Crystal record: Sr4S3O (C2/m)

Sr4S3O was derived from RaO (P63/mmc; itself a constructed crystal) by replacing 75% of the O by S in an ordered pattern, then replacing Ra by Sr.

How was it computed?
Structure relaxed by r2SCAN in our DFT code. Also run on that structure: the hybrid HSE06 (our DFT code). Relaxed separately: PBEsol (our DFT code) and the machine-learned potential PET-MAD-S 1.6.

Computing times, on virtual CPUs of a shared Intel Xeon server
Method | k-points | One run
r2SCAN (our DFT code) | 6×4×6 | 2.8 min on 1 CPU
PBEsol (our DFT code) | 6×4×6 | 2.2 min on 1 CPU
TASK (VASP) | 6×4×6 | not given
r2SCAN+rVV10 (our DFT code) | 6×4×6 | 2.2 min on 1 CPU
HSE06 (our DFT code) | 3×2×3 | 2.6 min on 1 CPU
DD-PBE0 (VASP) | 3×2×3 | not given
PET-MAD-S 1.6 | n/a | under 1 s on 1 CPU
One run is the wall time to compute the 8-atom cell from scratch, at fixed geometry with those k-points, plus any analysis of its bands, orbitals and charges, which differs between methods. One run of DD-PBE0 (VASP) leaves out the run for its permittivity.

The formation energy's elemental references include the S8 molecule.

Where are the atoms?
The crystal is monoclinic (C2/m). Its primitive cell in POSCAR format:
Sr4S3O
1.0
-3.9986 0 0
0 6.9982 0.0265
1.9993 -3.5254 -7.1161
S O Sr
3 1 4
Direct
0.0004 0.9967 0.0008
0.4996 0.5033 0.9992
0.25 0.25 0.5
0.75 0.75 0.5
0.8719 0.1893 0.7438
0.3632 0.7141 0.7265
0.1368 0.7859 0.2735
0.6281 0.3107 0.2562

What does the calculation predict?
Property | r2SCAN | HSE06 | PBEsol | PET-MAD-S 1.6
Band gap (eV) | 2.53 | 3.17 | 1.99 | n/a
Formation energy (eV/atom) | −2.390 | n/a | −2.165 | n/a
Volume per atom (Å³) | 24.84 | n/a | 23.97 | 24.87
Bulk modulus (GPa) | n/a | n/a | 55 | 53
Harmonic-mean electron mass (m_e) | 0.657 | n/a | 0.610 | n/a
Harmonic-mean hole mass (m_e) | 0.57 | n/a | 0.49 | n/a

In r2SCAN the gap is indirect; the valence edge is mainly S p and O p; the conduction edge is mainly Sr d.

What is known of its stability?
At 0 K, r2SCAN finds a vibration that is very soft or unstable.